Relaxed surfaces of CsRb2Hf3TaGe3O16 (Cm)

Miller indices refer to the conventional cell with roughly a = 11.6 Å, b = 11.5 Å, c = 8.2 Å, beta = 89.0°. A slab's termination, or an adsorbate's site, needn't be the most stable one. Unless it was free, the lattice is the bulk crystal's, which may come from another functional.

A (001) slab (4 Cs, 12 Ge, 12 Hf, 64 O, 8 Rb and 4 Ta atoms), relaxed in r2SCAN with the first 36 atoms held:
104
Lattice="8.1942 0 0 -0.1846 16.3874 0 0 0 32.6806" pbc="T T F"
O 1.059 1.038 14.41
O 7.076 7.123 14.41
O 0.967 9.232 14.41
O 6.983 15.317 14.41
Rb 4 0.125 15.33
Ge 8.137 0.056 15.323
Rb 8.022 4.193 15.33
Rb 3.908 8.318 15.33
Ge 8.045 8.25 15.323
Rb 7.93 12.386 15.33
O 7.063 1.119 16.189
O 6.97 9.313 16.189
O 0.877 7.235 16.34
O 0.785 15.429 16.34
Hf 6.927 1.253 18.21
Hf 6.834 9.447 18.21
O 4.914 1.089 18.288
O 7.069 3.267 18.288
Ta 0.942 7.171 18.288
O 4.822 9.282 18.288
O 6.976 11.461 18.288
Ta 0.849 15.365 18.288
O 0.87 0.991 18.416
O 0.865 5.222 18.373
O 2.89 7.27 18.373
O 7.12 7.313 18.416
O 0.778 9.185 18.416
O 0.772 13.416 18.373
O 2.797 15.464 18.373
O 7.028 15.506 18.416
Ge 3.985 0.11 19.395
Cs 3.947 4.199 19.395
Ge 8.037 4.207 19.395
Ge 3.893 8.304 19.395
Cs 3.855 12.393 19.395
Ge 7.944 12.401 19.395
O 0.873 15.387 8.072
Ta 0.958 15.307 9.803
O 5.058 0.988 10.138
O 7.129 3.124 10.119
O 5.045 9.116 10.127
O 0.979 5.108 10.21
O 2.982 7.142 10.162
O 7.201 11.256 10.175
O 0.941 13.339 10.162
O 2.889 15.366 10.192
O 0.951 0.913 10.258
Hf 7.049 1.093 10.272
O 7.31 7.179 10.29
O 0.92 8.992 10.298
Hf 7.018 9.319 10.289
O 7.138 15.42 10.254
Ta 1.088 6.985 10.471
Cs 4.019 12.596 10.601
Cs 3.968 3.774 10.678
Ge -0.035 3.995 11.194
Ge 4.028 8.162 11.153
Ge -0.042 12.357 11.17
Ge 3.931 16.336 11.188
O 7.218 0.959 12.19
O 1.077 3.122 12.181
O 4.923 7.068 12.185
O 7.221 9.075 12.213
O 3.123 9.175 12.247
O 1.026 11.39 12.205
O 4.907 15.264 12.159
O 0.756 15.454 12.239
O 3.257 1.025 12.284
O 7.156 4.974 12.27
O 0.952 7.146 12.288
O 7.035 13.123 12.261
Hf 1.256 1.058 12.393
Hf 1.163 9.468 12.449
Hf 6.932 15.138 12.394
Hf 6.867 6.911 12.453
O 1.008 3.261 20.287
O 0.783 7.327 20.28
O 7.045 9.241 20.295
O 4.751 15.379 20.317
O 0.661 15.55 20.298
O 7.128 1.096 20.431
O 4.81 7.198 20.38
O 2.989 9.368 20.43
O 0.819 11.488 20.407
O 3.14 1.141 20.516
Hf 1.153 1.306 20.514
O 7.001 5.092 20.453
O 6.855 13.26 20.474
Hf 6.827 7.153 20.624
Hf 0.958 9.443 20.613
Hf 6.74 15.225 20.555
Ge 7.122 1.148 22.399
O 0.685 1.352 22.476
O 6.962 7.213 22.55
O 0.822 9.261 22.54
O 6.611 15.798 22.482
O 6.05 2.211 23.108
Rb 7.258 11.379 23.141
Rb 3.865 0.558 23.226
Rb 7.973 4.682 23.308
Rb 3.456 7.927 23.257
Ge 8.064 8.144 23.712
O 1.023 6.983 24.212
O 7.052 9.212 24.559

A (001) slab (2 Cs, 6 Ge, 6 Hf, 32 O, 4 Rb and 2 Ta atoms), relaxed in r2SCAN with the first 22 atoms held:
52
Lattice="8.1942 0 0 0.0923 8.1937 0 0 0 30.6723" pbc="T T F"
O 3.087 1.028 12.153
O 7.318 0.985 12.196
O 1.062 3.076 12.153
O 1.068 7.306 12.196
Cs 4.145 4.099 13.175
Ge 8.234 4.091 13.175
Ge 4.183 8.188 13.175
O 0.975 0.964 14.073
O 7.35 7.267 14.086
O 5.021 1.079 14.175
O 7.173 3.192 14.224
O 1.136 5.009 14.175
O 3.272 7.136 14.224
Hf 7.029 1.167 14.332
Hf 1.246 7.015 14.332
O 7.168 1.07 16.34
O 1.151 7.155 16.34
Rb 8.115 4.001 17.26
Rb 4.092 8.069 17.26
Ge 8.229 8.137 17.254
O 7.155 7.075 18.12
O 0.97 0.959 18.271
O 7.276 1.262 8.178
O 1.344 7.262 8.178
Ge 0.044 0.043 8.895
Rb 8.068 3.762 9.27
Rb 3.852 8.025 9.27
O 7.286 7.205 9.943
O 1.063 1.051 10.122
Hf 7.137 7.058 11.894
Ta 1.132 1.119 11.992
O 7.256 5.035 12.091
O 5.116 7.199 12.091
Hf 6.992 6.914 20.084
Ta 1.116 1.104 20.157
O 3.016 0.934 20.341
O 7.218 0.894 20.341
O 0.968 3.005 20.341
O 7.167 4.938 20.307
O 5.019 7.111 20.307
O 0.976 7.207 20.341
Ge 8.153 4.009 21.407
Ge 4.1 8.107 21.407
Cs 4.099 4.053 21.67
O 0.888 0.878 22.192
O 4.972 1.015 22.345
Hf 6.966 1.066 22.302
O 1.07 4.96 22.345
Hf 1.144 6.954 22.302
O 7.269 7.187 22.255
O 7.115 3.061 22.426
O 3.141 7.08 22.426

A (110) slab (4 Cs, 12 Ge, 12 Hf, 64 O, 8 Rb and 4 Ta atoms), relaxed in r2SCAN with the first 44 atoms held:
104
Lattice="8.1942 0 0 -0.2108 16.302 0 0 0 32.766" pbc="T T F"
O 7.127 1.07 12.421
O 0.739 7.331 12.406
O 7.021 9.221 12.421
O 0.634 15.482 12.406
Rb 3.997 4.168 13.248
Rb 3.891 12.319 13.248
Ge 4.011 0.103 13.315
Ge 8.054 4.175 13.316
Ge 3.906 8.254 13.315
Ge 7.948 12.326 13.316
O 0.784 1.094 14.293
O 5.015 1.139 14.335
O 7.027 3.171 14.345
O 7.021 7.368 14.296
O 0.678 9.245 14.293
O 4.909 9.29 14.335
O 6.921 11.322 14.345
O 6.916 15.519 14.296
Ta 6.963 1.224 14.433
O 0.829 5.103 14.431
O 2.975 7.269 14.413
Ta 6.857 9.375 14.433
O 0.723 13.254 14.431
O 2.87 15.42 14.413
Hf 0.968 7.112 14.503
Hf 0.862 15.263 14.503
O 7.04 1.165 16.383
O 6.934 9.316 16.383
O 0.824 7.246 16.525
O 0.718 15.397 16.525
Cs 3.957 0.156 17.419
Ge 8.062 0.155 17.411
Rb 8.076 4.221 17.374
Cs 3.852 8.307 17.419
Ge 7.956 8.306 17.411
Rb 7.971 12.372 17.374
O 0.835 1.275 18.337
O 6.861 7.319 18.342
O 0.73 9.426 18.337
O 6.755 15.47 18.342
Hf 0.977 1.378 20.35
Hf 0.872 9.529 20.35
Hf 6.75 7.187 20.35
Hf 6.645 15.338 20.35
O 0.789 15.484 8.225
O 6.949 1.357 8.4
Ge 8.091 0.232 8.994
Cs 4.2 0.38 9.209
Cs 4.117 7.903 9.296
Rb 8.054 3.685 9.439
O 1.894 6.113 9.737
Rb 0.491 13.322 9.666
O 0.949 1.211 10.162
O 6.908 15.426 10.151
O 7.257 6.99 10.278
O 1.119 8.928 10.272
Ge 0.812 7.195 10.399
Hf 1.079 1.256 12.093
Hf 6.727 15.278 12.082
O 0.901 3.316 12.248
Hf 6.722 7.069 12.224
O 4.739 7.214 12.194
Hf 0.973 9.541 12.19
O 0.867 11.505 12.232
O 3.094 1.223 12.346
O 6.867 13.227 12.304
O 4.697 15.327 12.284
O 6.866 5.111 12.438
O 2.966 9.404 12.415
O 4.749 7.22 20.507
O 7.052 9.193 20.527
O 0.758 11.549 20.507
O 2.938 1.24 20.616
O 6.976 1.238 20.578
O 0.774 3.324 20.552
O 6.885 5.15 20.625
O 0.773 7.315 20.558
O 2.905 9.381 20.556
O 6.805 13.396 20.576
O 4.668 15.539 20.599
O 0.533 15.584 20.64
Ge 8.008 4.31 21.638
Ge 3.879 8.326 21.558
Ge 7.832 12.352 21.572
Ge 3.899 0.217 21.654
Rb 4.128 4.725 22.121
Rb 3.864 11.92 22.057
Ta 6.841 1.383 22.421
Hf 0.941 7.208 22.488
O 7.042 7.377 22.499
O 0.672 9.265 22.488
O 4.9 9.326 22.543
O 6.812 11.346 22.525
O 0.621 1.185 22.551
O 4.936 1.261 22.642
O 2.936 7.297 22.617
O 0.581 13.407 22.628
Hf 0.731 15.344 22.584
O 6.824 15.697 22.574
O 6.967 3.26 22.668
O 0.865 5.188 22.684
O 2.697 15.56 22.708
Ta 6.841 9.381 22.915
O 6.934 9.325 24.648

A (112) slab (3 Cs, 9 Ge, 9 Hf, 48 O, 6 Rb and 3 Ta atoms), relaxed in r2SCAN with the first 26 atoms held:
78
Lattice="8.1942 0 0 0.0792 18.209 0 0 0 26.6161" pbc="T T F"
O 3.18 7.789 11.916
O 7.41 7.771 11.857
O 1.228 12.254 11.889
O 7.352 17.029 11.858
Ta 1.231 7.84 12.035
Rb 0.026 1.852 12.347
Ge 0.132 10.986 12.372
Cs 4.237 10.993 12.376
Hf 1.339 14.119 12.647
O 1.155 9.62 12.832
O 3.364 14.179 12.798
O 7.26 4.986 12.954
O 7.442 14.234 12.979
O 1.167 6.911 13.749
Hf 7.213 16.217 13.697
O 7.359 11.331 13.783
O 1.16 15.919 13.837
O 5.206 16.067 13.798
Ge 0.141 5.548 14.204
Rb 4.198 5.49 14.167
Ge 4.275 14.65 14.206
O 1.256 4.261 14.581
O 1.16 13.423 14.687
O 7.357 17.978 14.7
Hf 7.217 13.097 14.754
O 5.204 13.279 14.759
O 2.681 0.749 7.872
O 8.093 2.19 7.91
O 7.38 9.962 8.239
O 1.205 4.793 8.324
Cs 4.282 3.951 8.62
Ta 1.169 0.962 8.726
Rb 7.832 12.595 8.971
Ge 0.29 3.534 9.054
O 3.221 6.831 9.138
Hf 1.215 6.678 9.169
O 7.383 6.874 9.273
O 6.927 15.392 9.49
O 0.67 17.632 9.61
Hf 7.144 9.019 9.781
O 1.461 2.4 9.971
O 7.208 3.998 10.104
O 5.127 8.779 10.11
O 1.107 8.502 10.151
Ge 8.058 16.204 10.438
Ge 4.179 7.404 10.489
Rb 4.473 15.856 10.663
O 1.082 6.007 11.013
O 5.057 5.968 11.038
O 7.275 10.646 11.05
O 1.237 15.225 10.979
Hf 7.036 5.873 11.142
O 7.077 6.264 15.212
O 7.546 15.123 15.54
O 3.23 15.277 15.473
Rb 0.676 9.255 15.66
Ta 1.312 15.408 15.755
O 0.868 1.745 15.853
Cs 4.313 18.118 16.014
Ge 0.014 0.254 16.089
O 7.85 12.126 16.441
Ge 1.389 12.516 16.407
O 2.54 11.309 16.504
O 1.248 17.168 16.493
O 6.191 3.211 16.597
Hf 1.362 3.658 16.609
O 3.33 3.641 16.862
O 0.666 5.416 17.165
Hf 7.103 6.377 17.169
O 1.481 14.113 17.177
Rb 5.383 10.546 17.298
O 7.058 0.379 17.429
O 7.102 8.201 17.465
Ge 4.864 3.959 17.616
O 5.276 5.63 17.712
Hf 6.932 2.217 18.132
O 0.471 2.954 18.309
O 5.285 2.976 19.033
